Relaxed point defects in KCuGeS3 (P2221)

Each is one defect in a periodic cell, named by the atoms that it adds and removes. Nearby atoms may have rearranged, and its site needn't be the most stable one. Unless it was free, the lattice is the bulk crystal's, which may come from another functional.

Ge in place of one Cu atom (Cu7Ge9K8S24, charge +1), loosely relaxed in r2SCAN:
48
Lattice="5.3168 -9.1481 0 5.3168 9.1481 0 5.3168 0 10.4977" pbc="T T T"
S 6.687 -6.469 0.048
S 3.903 -0.014 0.034
S 6.613 2.495 0.132
Ge 5.424 -7.773 1.248
Cu 2.645 -1.467 1.306
Ge 8.014 -0.952 1.364
Ge 5.182 1.391 1.359
S 9.317 2.497 2.466
K 6.587 -4.589 2.645
S 1.398 -0.012 2.589
S 3.921 2.699 2.559
K 6.657 4.524 2.627
S 3.965 -2.671 2.726
S 9.351 -2.602 2.658
S 6.307 0.134 2.935
Cu 7.98 -7.756 3.944
Ge 10.674 -1.325 3.921
Cu 7.992 1.39 3.964
Ge 5.131 -1.421 4.084
K 9.288 -4.571 5.24
S 6.593 -2.631 5.178
S 9.292 -0.028 5.22
S 6.597 6.532 5.155
S 6.59 -6.56 5.299
S 6.611 2.642 5.333
K 9.288 4.504 5.252
S 3.854 0.006 5.361
Cu 8.02 -1.451 6.526
Ge 10.627 1.348 6.547
Ge 5.315 1.373 6.556
Cu 7.928 7.704 6.606
S 9.339 -6.504 7.782
S 6.773 0.011 7.761
S 9.345 2.584 7.798
K 11.974 4.499 7.849
S 11.96 -0.01 7.885
K 6.663 4.587 7.878
S 9.361 6.501 7.909
S 9.376 -2.609 7.978
Ge 5.489 -1.429 9.009
Cu 13.281 1.39 9.14
Ge 10.605 -1.3 9.208
Cu 7.983 1.39 9.173
S 14.916 0.1 10.173
S 11.975 6.476 10.369
K 9.299 -4.606 10.488
S 11.982 -2.519 10.482
K 9.357 4.559 10.451

Ge in place of one Cu atom (Cu7Ge9K8S24, charge +2, atomic moments summing to 0.7 μB), relaxed in r2SCAN:
48
Lattice="5.3168 -9.1481 0 5.3168 9.1481 0 5.3168 0 10.4977" pbc="T T T"
S 6.654 -6.496 0.05
S 3.928 -0.01 0.03
S 6.628 2.545 0.085
Ge 5.4 -7.735 1.313
Cu 2.653 -1.444 1.31
Ge 7.976 -1.106 1.316
Ge 5.227 1.415 1.297
S 9.31 2.543 2.519
S 9.289 -2.533 2.641
S 1.381 -0.004 2.594
S 3.967 2.653 2.559
K 6.662 4.531 2.617
K 6.595 -4.631 2.671
S 4.011 -2.651 2.698
S 6.468 0.109 2.825
Cu 7.983 -7.767 3.938
Ge 10.667 -1.276 3.952
Cu 7.995 1.398 3.985
Ge 5.21 -1.438 4.05
S 6.577 6.528 5.125
S 6.632 -2.631 5.19
S 6.61 -6.566 5.304
K 9.288 -4.589 5.252
S 3.918 -0.007 5.293
S 9.275 -0.014 5.252
S 6.602 2.625 5.325
K 9.295 4.52 5.253
Cu 8.004 -1.419 6.57
Ge 5.315 1.365 6.556
Ge 10.632 1.363 6.551
Cu 7.948 7.72 6.553
S 9.34 -6.521 7.783
S 6.713 0.002 7.829
S 9.332 2.579 7.799
S 11.982 -0.013 7.857
K 11.965 4.521 7.854
K 6.66 4.561 7.859
S 9.325 6.511 7.919
S 9.38 -2.611 7.995
Cu 13.274 1.399 9.118
Ge 10.738 7.71 9.061
Ge 10.607 -1.272 9.175
Cu 7.981 1.383 9.182
S 14.783 0.104 10.288
K 9.347 4.514 10.436
S 11.937 6.496 10.411
K 9.283 -4.615 10.494
S 11.994 -2.53 10.479

One interstitial Cu atom (Cu17Ge16K16S48, charge +1), relaxed in r2SCAN:
97
Lattice="0 9.1481 -10.4977 0 -9.1481 -10.4977 -10.6336 9.1481 0" pbc="T T T"
Cu -7.97 7.778 -19.682
S -1.304 2.611 -18.443
K -4.01 4.541 -18.381
S -9.286 9.146 -18.374
S -6.606 6.533 -18.307
Cu -2.667 1.395 -17.065
Ge -10.63 7.774 -17.073
Ge -5.303 7.771 -17.07
S -1.347 -0.005 -15.767
S -9.334 6.532 -15.824
S -4.001 6.528 -15.825
S -6.644 9.13 -15.755
S -4.021 2.604 -15.679
K -1.339 4.536 -15.706
K -6.647 4.575 -15.747
S -9.313 11.76 -15.683
Cu -2.673 -1.371 -14.461
Ge -0.018 1.383 -14.48
Cu -7.964 7.765 -14.451
Ge -5.317 1.362 -14.434
Cu -2.668 7.765 -14.416
S -6.614 2.604 -13.188
S -1.289 2.6 -13.186
K -9.293 4.537 -13.163
S -9.264 9.189 -13.194
S -6.614 11.75 -13.194
S -1.31 -2.616 -13.09
S -3.97 -0.01 -13.131
K -3.985 4.575 -13.123
S -3.989 9.13 -13.114
K -9.291 13.72 -13.111
S -6.631 6.528 -13.044
S -1.296 6.533 -13.046
Ge -0.015 -1.292 -11.965
Ge -5.304 -1.371 -11.809
Cu -7.967 1.396 -11.801
Cu -2.671 1.399 -11.823
Ge -5.329 7.771 -11.798
Ge -0.002 7.775 -11.796
Cu -7.968 10.545 -11.815
S -9.223 6.608 -10.746
K -1.416 -4.738 -10.607
S -3.995 -2.633 -10.585
S -4.024 6.533 -10.563
S -9.328 15.682 -10.565
S -6.649 -0.01 -10.496
S -1.32 0.007 -10.53
K -6.622 4.541 -10.488
K -1.337 4.587 -10.491
S -6.674 9.143 -10.49
S -1.347 9.146 -10.494
K -6.649 13.727 -10.494
S -9.331 2.612 -10.425
S -4.006 2.606 -10.431
S -4.049 11.734 -10.441
S -9.325 11.753 -10.434
Ge 0 -7.786 -9.185
Cu -0.003 -2.292 -9.185
Cu -2.658 -1.354 -9.244
Ge -5.303 1.355 -9.195
Ge 0 1.393 -9.185
Cu -2.662 7.778 -9.185
Ge -5.331 10.504 -9.175
Cu -7.972 7.796 -9.126
S -3.958 -0.005 -7.882
S -6.586 2.586 -7.93
S -1.31 2.604 -7.937
K -3.983 4.579 -7.878
S -3.984 9.138 -7.875
S -6.629 11.755 -7.939
K -9.295 13.736 -7.882
K -9.218 4.412 -7.765
S -6.636 6.516 -7.787
S -1.303 6.534 -7.807
S -9.312 9.156 -7.841
S -1.412 -2.538 -7.62
Cu -7.961 1.375 -6.56
Cu -2.667 1.397 -6.553
Ge -5.328 7.777 -6.563
Cu -7.962 10.548 -6.546
Ge -10.616 7.857 -6.405
K -1.341 4.572 -5.261
S -9.321 6.533 -5.283
S -4.024 6.529 -5.334
S -1.368 0.042 -5.176
S -4.022 2.602 -5.177
K -6.629 4.575 -5.226
S -6.663 9.137 -5.241
S -9.345 11.749 -5.185
Ge -5.318 1.354 -3.936
Cu -7.959 7.778 -3.909
Ge -10.616 10.532 -3.89
S -1.322 2.611 -2.688
K -4.003 4.575 -2.648
S -9.285 9.144 -2.605
S -6.606 6.529 -2.541
Cu -2.674 1.374 -1.311

One K vacancy (Cu16Ge16K15S48, charge -1), relaxed in r2SCAN:
95
Lattice="0 9.1481 -10.4977 0 -9.1481 -10.4977 -10.6336 9.1481 0" pbc="T T T"
Cu -7.98 7.758 -19.678
S -1.276 2.614 -18.436
K -3.979 4.575 -18.364
S -9.299 9.13 -18.367
S -6.616 6.526 -18.289
Ge -5.309 7.784 -17.063
Cu -2.648 1.423 -17.046
Ge -10.631 7.771 -17.049
S -9.336 6.53 -15.799
S -4.029 6.531 -15.806
S -1.347 -0.005 -15.746
S -4.016 2.618 -15.652
K -6.653 4.581 -15.719
K -1.337 4.581 -15.744
S -6.655 9.143 -15.745
S -9.341 11.759 -15.696
Cu -2.648 -1.406 -14.443
Ge -5.322 1.357 -14.429
Ge 0.001 1.369 -14.442
Cu -7.972 7.783 -14.428
Cu -2.668 7.774 -14.429
S -6.609 2.576 -13.173
S -1.31 2.604 -13.2
S -6.618 11.762 -13.2
S -1.277 -2.624 -13.053
S -3.965 -0.029 -13.139
S -3.989 9.133 -13.107
S -9.298 9.158 -13.126
K -9.306 13.726 -13.134
K -9.156 4.544 -12.989
K -4.125 4.545 -12.979
S -6.636 6.541 -13.046
S -1.318 6.523 -13.047
Ge -5.312 -1.374 -11.815
Cu -7.975 1.364 -11.808
Cu -2.656 1.373 -11.821
Ge -10.63 7.784 -11.804
Ge -5.346 7.752 -11.785
Ge -0.018 7.772 -11.81
Cu -7.981 10.556 -11.812
S -4.013 -2.621 -10.571
S -9.316 6.563 -10.58
S -3.994 6.568 -10.563
S -9.344 15.676 -10.572
K -1.312 -4.572 -10.495
S -6.666 -0.026 -10.502
S -1.352 -0.004 -10.495
K -1.352 4.576 -10.493
S -1.353 9.14 -10.496
S -6.667 9.164 -10.491
K -6.653 13.724 -10.495
S -9.316 2.583 -10.42
S -3.997 2.573 -10.436
S -9.347 11.76 -10.425
S -4.015 11.761 -10.427
Cu -2.663 -1.375 -9.179
Ge -10.628 1.359 -9.194
Ge -5.346 1.391 -9.208
Ge -0.018 1.369 -9.182
Cu -7.976 7.802 -9.184
Cu -2.658 7.79 -9.17
Ge -5.313 10.515 -9.18
K -9.15 4.61 -8.014
K -4.125 4.608 -8.021
S -3.989 0.006 -7.888
S -6.635 2.599 -7.942
S -1.32 2.616 -7.944
S -9.3 9.16 -7.867
S -3.965 9.168 -7.856
S -6.616 11.758 -7.934
K -9.306 13.723 -7.866
S -1.289 -2.621 -7.812
S -1.309 6.535 -7.792
S -6.608 6.567 -7.818
Ge -0.002 -1.371 -6.567
Cu -7.974 1.381 -6.562
Cu -2.669 1.39 -6.563
Ge -5.32 7.785 -6.563
Cu -7.98 10.551 -6.549
K -6.652 4.571 -5.273
S -9.326 6.524 -5.344
S -4.012 6.522 -5.345
S -1.345 -0.006 -5.247
S -4.033 2.609 -5.192
K -1.336 4.573 -5.246
S -6.659 9.144 -5.247
S -9.33 11.763 -5.155
Ge -5.31 1.356 -3.93
Ge -0.003 1.362 -3.928
Cu -7.979 7.763 -3.945
S -1.291 2.612 -2.681
K -3.979 4.578 -2.636
S -6.615 6.529 -2.559
S -9.299 9.126 -2.629
Cu -2.663 1.39 -1.315
